Relaxed crystal structures

BiGeNbSe6 (P-31m), relaxed in r2SCAN+rVV10:
{"group": "P-31m", "cell": {"a": 6.605, "c": 13.486}, "sites": [["Bi", "2c", "1/3", "2/3", 0], ["Ge", "2d", "1/3", "2/3", 0.5], ["Nb", "1a", 0, 0, 0], ["Nb", "1b", 0, 0, 0.5], ["Se", "6k", 0.3044, 0, 0.1209], ["Se", "6k", 0.3322, 0, 0.3942]]}

BiGeNbSe6 (P-1), relaxed in r2SCAN+rVV10:
{"group": "P-1", "cell": {"a": 6.88, "b": 6.86, "c": 23.066, "alpha": 92.41, "beta": 91.15, "gamma": 120.27}, "sites": [["Nb", "2i", 0.0727, 0.8537, 0.0745], ["Nb", "2i", 0.544, 0.8483, 0.0728], ["Se", "2i", 0.239, 0.2287, 0.0078], ["Se", "2i", 0.744, 0.2317, 0.0135], ["Se", "2i", 0.9156, 1.0657, 0.1394], ["Se", "2i", 0.4492, 1.1341, 0.1251], ["Se", "2i", 0.7119, 0.6547, 0.1381], ["Se", "2i", 0.1742, 0.5794, 0.1181], ["Ge", "2i", 0.2973, 0.6189, 0.3005], ["Ge", "2i", 0.3164, 0.6438, 0.4041], ["Bi", "2i", -0.0269, -0.0354, 0.3507], ["Bi", "2i", 0.6407, 0.2996, 0.3531], ["Se", "2i", 0.6542, 0.6566, 0.4344], ["Se", "2i", 0.3183, -0.0203, 0.434], ["Se", "2i", 0.993, 0.3179, 0.4343], ["Se", "2i", -0.0381, 0.6081, 0.2696], ["Se", "2i", 0.2991, 0.2863, 0.2695], ["Se", "2i", 0.6192, -0.0533, 0.2708]]}

BiGeNbSe6 (P-1), relaxed in r2SCAN+rVV10:
{"group": "P-1", "cell": {"a": 6.956, "b": 12.007, "c": 23.98, "alpha": 105.76, "beta": 83.07, "gamma": 90}, "sites": [["Nb", "2i", 0.0918, 0.1122, 0.0793], ["Nb", "2i", 0.5926, 0.1118, 0.0789], ["Nb", "2i", 0.385, 0.3248, -0.0244], ["Nb", "2i", 0.8851, 0.3248, -0.0245], ["Se", "2i", 0.3772, 0.1073, -0.0062], ["Se", "2i", 0.8775, 0.1071, -0.0062], ["Se", "2i", 0.3189, 0.0118, 0.134], ["Se", "2i", 0.8192, 0.0124, 0.1343], ["Se", "2i", 0.3135, 0.2379, 0.1498], ["Se", "2i", 0.8113, 0.2368, 0.1508], ["Se", "2i", 0.0992, 0.3266, 0.0609], ["Se", "2i", 0.6001, 0.3265, 0.0609], ["Se", "2i", 0.1678, 0.2133, -0.1037], ["Se", "2i", 0.6681, 0.213, -0.1036], ["Se", "2i", 0.149, 0.4598, -0.0574], ["Se", "2i", 0.6487, 0.4594, -0.0576], ["Ge", "2i", 0.3364, 0.3104, 0.3035], ["Ge", "2i", 0.2916, 0.3674, 0.4072], ["Ge", "2i", 0.8321, 0.8077, 0.2984], ["Ge", "2i", 0.7883, 0.8635, 0.4027], ["Bi", "2i", 0.3106, 0.6695, 0.3496], ["Bi", "2i", 0.3112, 0.0025, 0.3517], ["Bi", "2i", 0.8118, 0.1712, 0.3558], ["Bi", "2i", 0.8115, 0.505, 0.3532], ["Se", "2i", 0.0186, 0.2927, 0.2757], ["Se", "2i", 0.5113, 0.4558, 0.271], ["Se", "2i", 0.5143, 0.131, 0.274], ["Se", "2i", 0.5176, 0.7927, 0.268], ["Se", "2i", 0.0085, 0.9573, 0.27], ["Se", "2i", 0.0062, 0.6264, 0.2684], ["Se", "2i", 0.6086, 0.3833, 0.436], ["Se", "2i", 0.1158, 0.548, 0.4344], ["Se", "2i", 0.119, 0.2169, 0.4359], ["Se", "2i", 0.1026, 0.879, 0.4328], ["Se", "2i", 0.6095, 0.0428, 0.4344], ["Se", "2i", 0.6077, 0.7172, 0.4327]]}

BiGeSe3 (R-3), no spin, relaxed in r2SCAN+rVV10:
{"group": "R-3", "cell": {"a": 6.87, "c": 20.404}, "sites": [["Bi", "6c", 0, 0, 0.3333], ["Ge", "6c", 0, 0, 0.0584], ["Se", "18f", 0.3298, -0.0004, 0.0925]]}

BiGeNbSe6 (P1), relaxed in r2SCAN+rVV10:
{"group": "P1", "cell": {"a": 6.866, "b": 6.891, "c": 24.767, "alpha": 82.67, "beta": 88.44, "gamma": 119.97}, "sites": [["Nb", "1a", 0, 0, 0], ["Nb", "1a", 0.5019, -0.0001, 0.0002], ["Nb", "1a", 0.0005, 0.4989, 0], ["Nb", "1a", 0.4985, 0.495, 0], ["Se", "1a", 0.1344, 0.2844, 0.0689], ["Se", "1a", 0.6369, 0.2841, 0.0695], ["Se", "1a", 0.1382, 0.7873, 0.0683], ["Se", "1a", 0.6357, 0.782, 0.0683], ["Se", "1a", 0.1959, 0.378, 0.9306], ["Se", "1a", 0.6983, 0.3774, 0.9312], ["Se", "1a", 0.197, 0.8797, 0.9318], ["Se", "1a", 0.6943, 0.8744, 0.9318], ["Ge", "1a", 0.5845, 0.1712, 0.2353], ["Ge", "1a", 0.5416, 0.106, 0.3328], ["Bi", "1a", -0.103, -0.194, 0.2835], ["Bi", "1a", 0.2305, 0.473, 0.2824], ["Se", "1a", 0.2669, 0.1865, 0.2058], ["Se", "1a", 0.6025, -0.1333, 0.2059], ["Se", "1a", 0.9249, 0.5207, 0.2066], ["Se", "1a", 0.8648, 0.0932, 0.3598], ["Se", "1a", 0.5284, 0.4139, 0.362], ["Se", "1a", 0.2009, -0.2468, 0.36], ["Ge", "1a", 0.2489, 0.4908, 0.7648], ["Ge", "1a", 0.2919, 0.556, 0.6673], ["Bi", "1a", -0.0637, -0.1442, 0.7168], ["Bi", "1a", 0.6031, 0.1891, 0.7174], ["Se", "1a", 0.5664, 0.4752, 0.7943], ["Se", "1a", 0.2314, 0.7955, 0.7942], ["Se", "1a", -0.0916, 0.1414, 0.7936], ["Se", "1a", -0.0311, 0.5691, 0.6403], ["Se", "1a", 0.3049, 0.2479, 0.6382], ["Se", "1a", 0.6328, 0.9086, 0.6402], ["Se", "1a", 0.1041, -0.0083, 0.4771], ["Se", "1a", 0.7289, 0.6695, 0.5231], ["Se", "1a", 0.3741, -0.0366, 0.5222], ["Se", "1a", 0.4592, 0.6978, 0.4778]]}

BiGeNbSe6 (P1), relaxed in r2SCAN+rVV10:
{"group": "P1", "cell": {"a": 6.788, "b": 6.781, "c": 6.557, "alpha": 102.49, "beta": 67.33, "gamma": 120.86}, "sites": [["Bi", "1a", 0.333, 0.667, 0], ["Nb", "1a", 0.6932, 0.3603, -0.0481], ["Ge", "1a", -0.1119, 0.0023, 0.341], ["Se", "1a", 0.2825, 0.0519, 0.2734], ["Se", "1a", -0.1357, 0.3126, 0.2589], ["Se", "1a", -0.4226, -0.3753, 0.2896], ["Se", "1a", -0.2037, 0.0291, -0.2547], ["Se", "1a", 0.0757, -0.3239, -0.2377], ["Se", "1a", 0.4436, 0.3134, -0.2436]]}

BiGeNbSe6 (P-1), relaxed in r2SCAN+rVV10:
{"group": "P-1", "cell": {"a": 6.958, "b": 12.011, "c": 23.393, "alpha": 100.22, "beta": 82.9, "gamma": 90.01}, "sites": [["Nb", "2i", 0.0925, 0.0964, 0.0789], ["Nb", "2i", 0.5914, 0.0967, 0.0798], ["Nb", "2i", 0.3852, 0.3296, -0.0242], ["Nb", "2i", 0.885, 0.3296, -0.0244], ["Se", "2i", 0.3783, 0.1083, -0.0062], ["Se", "2i", 0.8768, 0.1085, -0.006], ["Se", "2i", 0.3178, -0.0143, 0.1346], ["Se", "2i", 0.8207, -0.0149, 0.134], ["Se", "2i", 0.3113, 0.2075, 0.1507], ["Se", "2i", 0.8131, 0.2069, 0.151], ["Se", "2i", 0.0995, 0.3146, 0.0611], ["Se", "2i", 0.5996, 0.3146, 0.0613], ["Se", "2i", 0.1681, 0.234, -0.1036], ["Se", "2i", 0.6681, 0.2336, -0.1038], ["Se", "2i", 0.1491, 0.4708, -0.0575], ["Se", "2i", 0.6488, 0.4707, -0.0576], ["Ge", "2i", 0.3312, 0.5143, 0.2996], ["Ge", "2i", 0.2887, 0.5523, 0.4039], ["Ge", "2i", 0.8337, 1.0141, 0.3015], ["Ge", "2i", 0.791, 0.0481, 0.4056], ["Bi", "2i", 0.3121, 0.8643, 0.3503], ["Bi", "2i", 0.3122, 0.1997, 0.3561], ["Bi", "2i", 0.8116, 0.3669, 0.3546], ["Bi", "2i", 0.8117, 0.6968, 0.348], ["Se", "2i", 0.0185, 0.499, 0.2684], ["Se", "2i", 0.5066, 0.666, 0.2671], ["Se", "2i", 0.5115, 0.3406, 0.2741], ["Se", "2i", 0.5189, 1.007, 0.2718], ["Se", "2i", 0.0127, 0.1701, 0.2755], ["Se", "2i", 0.0113, 0.8415, 0.2676], ["Se", "2i", 0.6041, 0.5658, 0.4334], ["Se", "2i", 0.1071, 0.7251, 0.432], ["Se", "2i", 0.1166, 0.3989, 0.4358], ["Se", "2i", 0.1075, 0.0565, 0.4348], ["Se", "2i", 0.6195, 0.224, 0.4365], ["Se", "2i", 0.613, 0.8926, 0.4328]]}

BiGeNbSe6 (C2/c), relaxed in r2SCAN+rVV10:
{"group": "C2/c", "cell": {"a": 37.407, "b": 7.981, "c": 6.595, "beta": 96.96}, "sites": [["Bi", "8f", 0.0868, 0.1382, 0.3185], ["Ge", "8f", 0.2262, 0.1088, 0.0726], ["Nb", "8f", 0.0773, 0.3598, 0.8205], ["Se", "8f", 0.0378, 0.1466, 0.9309], ["Se", "8f", 0.0406, 0.3924, 0.4647], ["Se", "8f", 0.1218, 0.4027, 0.157], ["Se", "8f", 0.1253, 0.1578, 0.7124], ["Se", "8f", 0.2027, 0.1318, 0.3911], ["Se", "8f", 0.21, 0.3691, 0.911]]}
